Relaxed structures from a DFT study of an O vacancy near the interface of amorphous Al2O3 on amorphous InGaZnO4

They can include metastable forms and reference structures, such as a clean host or a free molecule. Learned potentials proposed many of the starting structures, and made any amorphous part.

A reaction's end (Al52Ga20HIn20O157Zn20, charge +1), relaxed in HSE06:
270
Lattice="11 0 0 0 11 0 0 0 25.6374" pbc="T T T"
O 7.586 9.425 0.185
O 0.277 9.858 0.193
Ga 8.317 3.715 0.274
Zn 6.95 0.21 0.522
In 2.593 3.892 0.466
Zn 3.563 0.482 0.637
O 5.688 7.18 0.642
Ga 5.72 5.289 1.017
In 9.418 8.999 0.979
O 5.881 3.181 1.117
O 8.985 5.269 1.097
In 10.956 6.071 1.134
In 3.56 7.426 1.069
O 1.385 7.656 1.113
O 3.868 5.315 1.281
O 9.107 2.61 1.556
Zn 0.017 2.846 1.581
O 3.337 9.787 1.613
O 0.436 0.916 1.673
O 3.123 2.142 1.652
Zn 1.457 9.581 1.78
O 5.897 0.224 2.245
O 0.956 4.424 2.16
O 8.861 10.452 2.445
Ga 5.765 2.029 2.458
O 9.689 7.495 2.486
O 6.385 5.518 2.811
Ga 10.41 0.237 3.005
Zn 8.459 5.786 2.95
O 4.223 7.581 3.094
Ga 2.84 1.998 3.439
Zn 8.91 2.825 3.446
O 0.469 9.709 3.487
In 4.185 9.73 3.496
O 7.206 1.968 3.75
O 4.654 2.644 3.827
Zn 4.901 4.66 3.828
O 1.068 6.654 3.751
Ga 10.79 7.947 3.903
In 7.331 10.758 3.905
Ga 1.36 4.799 3.967
O 9.377 4.497 4.246
O 3.039 0.363 4.296
O 1.52 2.887 4.333
In 5.984 7.214 4.271
O 5.99 9.278 4.326
O 10.087 1.388 4.373
Zn 2.88 7.002 4.376
O 3.18 5.046 4.542
O 7.889 6.829 4.939
O 2.903 8.812 5.127
Zn 1.564 10.22 5.114
Ga 6.112 2.515 5.193
O 6.229 4.279 5.4
O 8.387 10.153 5.602
Zn 10.763 3.237 5.661
O 10.555 8.13 5.685
O 5.974 0.866 5.848
O 0.898 4.841 5.901
In 8.261 4.935 5.968
O 4.968 6.804 6.104
Zn 3.883 0.972 6.166
In 9.641 0.618 6.317
In 2.722 3.482 6.264
O 9.059 2.722 6.521
In 8.612 8.171 6.481
Zn 0.309 6.538 6.671
O 0.57 10.769 6.681
In 3.808 8.268 6.941
O 4.298 10.354 7.206
O 9.411 6.279 7.315
H 1.039 1.646 7.435
O 0.878 2.603 7.395
Zn 5.513 5.369 7.387
In 6.526 10.753 7.549
O 1.665 7.769 7.596
O 4.021 4.149 7.788
O 7.308 4.551 7.807
O 7.093 8.741 7.776
Ga 0.757 9.398 7.914
O 8.487 0.515 8.09
In 8.022 2.637 8.431
O 6.081 1.861 8.612
O 10.11 9.119 8.727
Ga 4.428 2.675 8.787
Zn 8.502 5.592 8.969
O 4.148 8.406 9.014
Ga 3.927 10.323 9.065
O 3.455 1.163 9.298
O 5.775 6.178 9.263
O 1.979 9.847 9.28
In 0.245 3.163 9.409
O 9.328 3.828 9.572
Zn 2.244 7.73 9.6
In 6.266 8.178 9.631
O 0.021 1.15 9.743
O 5.794 10.349 9.661
In 9.414 10.924 9.933
O 1.892 4.025 10.115
Zn 1.763 0.512 10.224
O 8.311 7.081 10.233
Ga 9.978 7.938 10.201
O 0.504 6.982 10.415
Zn 6.201 1.099 10.529
O 4.581 3.526 10.48
Ga 4.723 5.375 10.497
O 8.111 1.454 10.572
O 3.219 6.525 10.815
Ga 2.973 3.062 11.363
O 9.742 9.407 11.354
In 1.345 5.485 11.664
O 2.193 1.486 11.803
In 9.063 2.768 11.839
O 3.326 9.421 11.918
O 10.9 3.72 12.036
Zn 7.583 6.308 12.006
Ga 4.22 7.621 12.031
O 5.862 8.581 11.969
O 5.476 6.027 12.099
O 5.275 1.247 12.208
O 8.125 4.542 12.427
Zn 4.922 10.39 12.501
O 2.892 4.346 12.625
O 10.144 1.165 12.89
Ga 9.781 8.955 13.143
Ga 0.967 1.303 13.152
O 8.275 7.788 13.224
Ga 2.241 9.125 13.395
Zn 4.407 4.998 13.526
O 3.256 7.36 13.544
O 0.527 8.264 13.457
O 0.536 5.608 13.629
Ga 5.943 2.059 13.685
O 7.802 2.209 13.772
Al 10.957 3.987 13.814
Ga 6.668 8.478 13.776
O 5.89 3.854 14.025
O 1.506 10.773 13.979
Al 7.748 4.101 14.094
O 6.222 10.228 14.094
O 1.023 2.695 14.323
O 9.489 9.937 14.638
Al 0.618 6.957 14.681
In 9.293 1.055 14.847
O 9.478 3.877 14.818
O 7.464 5.611 15.061
O 3.103 9.248 15.13
O 5.745 7.648 15.238
O 5.317 1.485 15.367
O 4.152 5.735 15.406
Al 3.642 7.53 15.36
O 10.192 7.235 15.646
O 1.97 6.76 15.74
Al 1.958 10.457 15.718
Al 6.165 10.963 15.696
O 3.079 3.435 15.857
Al 5.847 5.731 15.883
Al 1.395 2.57 16.101
Al 2.485 5.073 16.146
Al 8.622 6.511 16.104
Al 9.84 8.976 16.107
O 7.809 0.317 16.235
O 2.245 1.046 16.304
O 10.541 1.901 16.396
Al 4.603 2.788 16.424
O 0.708 4.289 16.409
O 8.192 8.271 16.39
O 0.474 9.671 16.398
Al 9.864 3.598 16.666
O 5.763 4.121 16.792
O 5.522 9.781 16.815
Al 6.518 8.259 16.948
O 8.086 2.792 17.207
O 8.918 5.133 17.202
O 3.952 7.698 17.303
O 6.669 6.432 17.376
Al 7.302 4.287 17.632
O 2.72 10.193 17.679
Al 7.907 1.155 17.787
O 4.306 1.944 17.927
O 2.6 5.244 17.903
Al 4.183 9.338 17.861
Al 2.639 1.079 18.149
O 1.53 2.551 18.111
Al 0.98 9.587 18.107
Al 2.752 6.904 18.366
O 10.282 3.489 18.52
Al 1.121 4.335 18.489
O 10.178 9.083 18.544
O 1.382 7.96 18.583
O 6.492 0.545 18.653
O 9.338 0.81 18.748
Al 10.897 1.803 18.721
O 6.736 8.514 18.728
O 0.095 5.76 18.837
O 0.857 0.194 18.864
Al 9.457 5.045 19.206
Al 7.204 6.798 19.152
O 7.46 4.738 19.329
O 8.936 6.832 19.337
Al 10.69 7.431 19.268
Al 5.122 1.514 19.469
O 4.55 9.358 19.637
Al 9.489 10.297 19.647
Al 6.384 9.98 19.798
O 3.353 0.886 19.876
O 3.475 6.768 19.968
O 1.841 4.274 20.295
O 5.992 2.804 20.442
O 5.959 6.395 20.359
O 0.436 1.892 20.495
O 8.001 10.181 20.502
Al 0.967 0.177 20.739
Al 6.157 4.623 20.771
Al 4.856 7.771 20.751
O 2.071 9.747 20.845
O 5.579 0.36 20.881
O 9.783 4.699 20.926
Al 3.752 10.471 20.933
Al 2.944 5.465 21.021
O 0.118 7.452 20.99
O 10.442 10.339 21.085
Al 1.314 3.028 21.429
O 6.206 8.793 21.458
O 4.371 4.565 21.613
Al 6.612 1.664 21.793
Al 0.078 5.758 21.786
Al 1.678 8.148 21.754
O 3.622 8.247 22.015
O 1.843 6.271 22.144
Al 7.608 9.614 22.123
O 8.276 2.337 22.223
O 7.195 4.84 22.284
Al 8.886 4.195 22.368
O 2.686 2.443 22.469
O 1 0.417 22.551
O 0.46 3.978 22.614
O 3.866 10.932 22.732
Al 4.141 3.351 22.881
Al 10.615 10.195 22.866
O 7.008 0.096 22.998
O 9.064 9.049 22.981
O 5.615 2.392 23.097
O 9.79 5.906 23.063
Al 2.47 0.846 23.285
O 0.77 8.808 23.259
O 5.046 6.438 23.614
Al 4.146 7.894 23.632
Al 6.591 5.741 23.682
Al 9.286 7.427 23.727
Al 5.354 10.812 23.683
Al 8.722 1.704 23.827
O 9.997 0.501 24.17
O 9.337 3.514 24.184
O 7.592 7.137 24.177
O 5.359 9.118 24.231
Al 0.123 3.901 24.298
O 4.062 3.442 24.654
O 2.839 8.01 24.777
O 2.165 0.499 24.945
Al 5.723 2.621 24.968
Al 1.05 8.336 24.982
O 7.514 1.935 25.127
O 6.712 4.597 25.075
O 5.2 0.789 25.179
O 1.017 5.095 25.206
O 10.28 7.6 25.194
Al 6.545 8.188 25.162
O 0.616 2.537 25.299
Al 0.452 0.7 25.447
